Relaxed structures: Zn0.0625Cd0.9375S/In0.9375Ga0.0625As0.875P0.125 on Hg0.5Cd0.5S(110)

Each layer is strained to the substrate's lattice, and an alloy is one quasirandom cell.

Bulk Zn0.0625Cd0.9375S, strained in its (110) plane (Zn0.0625Cd0.9375S), relaxed in r2SCAN+rVV10:
{"group": "Pmm2", "cell": {"a": 8.164, "b": 8.324, "c": 11.772}, "sites": [["Cd", "1a", 0, 0, 0.4988], ["Cd", "1b", 0, 0.5, 0.4996], ["Cd", "1b", 0, 0.5, 0.9974], ["Cd", "1c", 0.5, 0, 0.4981], ["Cd", "1c", 0.5, 0, 0.9999], ["Cd", "1d", 0.5, 0.5, 0.4992], ["Cd", "1d", 0.5, 0.5, 0.9988], ["Cd", "4i", 0.246, 0.2476, 0.7524], ["Cd", "4i", 0.2478, 0.2466, 0.2455], ["S", "2e", 0.2356, 0, 0.1166], ["S", "2e", 0.25, 0, 0.6263], ["S", "2f", 0.249, 0.5, 0.6293], ["S", "2f", 0.2497, 0.5, 0.1256], ["S", "2g", 0, 0.235, 0.8858], ["S", "2g", 0, 0.2501, 0.3757], ["S", "2h", 0.5, 0.2493, 0.373], ["S", "2h", 0.5, 0.2498, 0.8763], ["Zn", "1a", 0, 0, 0.9999]]}

Bulk In0.9375Ga0.0625As0.875P0.125, strained in its (110) plane (14 As, 1 Ga, 15 In and 2 P atoms), relaxed in r2SCAN+rVV10:
32
Lattice="8.3241 0 0 0 11.772 0 0 0 8.6963" pbc="T T T"
As 2.09 4.404 1.093
As 6.234 4.405 1.093
In 0.001 5.921 1.088
In 4.161 5.95 1.134
As 2.076 10.236 1.095
P 6.246 10.237 1.095
In 8.282 11.74 1.092
In 4.202 11.752 1.087
In 6.227 8.825 3.234
As 8.318 1.432 3.251
As 4.168 1.464 3.26
In 2.063 2.986 3.276
In 6.261 2.996 3.281
P 4.173 7.351 3.255
In 2.099 8.788 3.278
As 8.315 7.262 3.359
In 4.167 0.032 5.436
In 8.32 0.013 5.431
As 1.995 4.495 5.429
As 6.33 4.492 5.429
Ga 8.318 5.909 5.432
In 4.169 5.96 5.39
As 2.089 10.267 5.426
As 6.235 10.256 5.428
As 8.314 7.258 7.51
As 8.318 1.436 7.619
As 4.168 1.465 7.611
In 2.069 2.997 7.594
In 6.254 3.007 7.589
As 4.172 7.336 7.617
In 2.061 8.822 7.592
In 6.263 8.859 7.637

A superlattice of the two layers (28 As, 30 Cd, 2 Ga, 30 In, 4 P, 32 S and 2 Zn atoms), relaxed in r2SCAN:
128
Lattice="8.3241 0 0 0 11.772 0 0 0 33.7207" pbc="T T T"
Cd 0 5.841 0.924
Cd 4.162 11.704 0.927
S 2.076 4.342 1.033
S 6.248 4.343 1.039
Cd 4.162 5.824 0.999
S 1.952 10.323 0.986
S 6.374 10.322 0.972
Zn 0.004 11.708 1.004
S 0 1.243 2.967
Cd 2.059 2.747 3.024
Cd 6.266 2.746 3.027
S 8.323 7.254 3.037
Cd 2.064 8.727 3
Cd 6.259 8.731 2.993
S 4.162 1.331 3.056
S 4.162 7.291 3.08
S 2.073 4.264 5.074
S 6.249 4.265 5.074
Cd 4.161 5.748 5.112
Cd 8.323 5.743 5.08
S 2.078 10.186 5.075
S 6.244 10.184 5.075
Cd 4.162 11.625 5.109
Cd 8.323 11.636 5.114
S 4.161 1.352 7.148
Cd 2.052 2.771 7.14
Cd 6.268 2.771 7.137
S 8.322 7.239 7.134
Cd 2.059 8.727 7.148
S 4.161 7.283 7.153
Cd 6.263 8.73 7.155
S 8.322 1.254 7.25
S 2.081 4.301 9.164
S 6.241 4.3 9.161
Cd 4.161 5.76 9.187
Cd 8.322 5.753 9.191
S 1.955 10.3 9.156
S 6.365 10.297 9.171
Cd 4.161 11.62 9.192
Zn 8.321 11.642 9.162
S 0 1.247 11.075
S 4.159 1.34 11.246
Cd 2.053 2.762 11.181
Cd 6.268 2.756 11.172
S 0 7.241 11.245
S 4.162 7.29 11.216
Cd 2.058 8.73 11.162
Cd 6.266 8.732 11.187
S 2.075 4.275 13.227
S 6.247 4.273 13.212
S 2.077 10.182 13.238
Cd 8.321 11.628 13.214
Cd 4.164 5.74 13.251
Cd 8.32 5.741 13.304
S 6.247 10.176 13.272
Cd 4.164 11.613 13.292
S 4.17 1.352 15.35
S 8.315 1.356 15.295
Cd 2.084 2.854 15.348
Cd 6.239 2.872 15.339
S 4.181 7.277 15.308
S 8.305 7.288 15.347
Cd 2.086 8.751 15.336
Cd 6.238 8.82 15.429
As 2.093 4.469 17.379
As 6.231 4.469 17.381
As 2.086 10.298 17.418
In 4.194 0.027 17.524
In 8.292 0.006 17.468
In 0 5.956 17.521
In 4.162 6 17.511
P 6.238 10.324 17.457
As 4.166 1.62 19.602
As 8.321 1.571 19.562
In 2.058 3.144 19.61
In 6.266 3.148 19.613
P 4.171 7.474 19.582
In 2.099 8.924 19.63
In 6.227 8.955 19.599
As 8.317 7.388 19.721
In 4.17 6.081 21.722
In 8.32 0.147 21.75
In 4.167 0.165 21.763
As 1.994 4.618 21.782
As 6.332 4.613 21.782
Ga 8.318 6.031 21.784
As 2.09 10.399 21.778
As 6.235 10.389 21.782
As 8.314 7.393 23.847
As 4.168 1.59 23.942
In 2.069 3.117 23.942
In 6.255 3.127 23.942
In 2.065 8.953 23.941
As 8.318 1.556 23.956
As 4.173 7.462 23.95
In 6.261 8.989 23.985
In 4.201 0.105 26.108
In 8.284 0.101 26.14
As 2.09 4.529 26.133
As 6.236 4.532 26.139
In 0.002 6.044 26.105
As 2.075 10.364 26.142
P 6.248 10.37 26.131
In 4.161 6.075 26.166
As 4.17 1.596 28.267
As 8.317 1.563 28.308
In 2.065 3.113 28.319
In 6.26 3.131 28.335
P 4.174 7.47 28.292
In 2.103 8.913 28.324
In 6.225 8.953 28.261
As 8.315 7.39 28.363
Ga 8.322 6.04 30.424
In 4.167 6.11 30.45
As 6.236 10.407 30.437
In 4.166 0.188 30.451
In 8.321 0.167 30.51
As 1.995 4.621 30.472
As 6.331 4.619 30.494
As 2.09 10.414 30.461
As 0.003 7.32 32.51
As 4.161 1.576 32.636
In 2.034 3.038 32.574
In 6.292 3.03 32.588
In 2.044 8.911 32.576
In 6.282 8.906 32.559
As 4.162 7.443 32.696
As 0.004 1.44 32.789
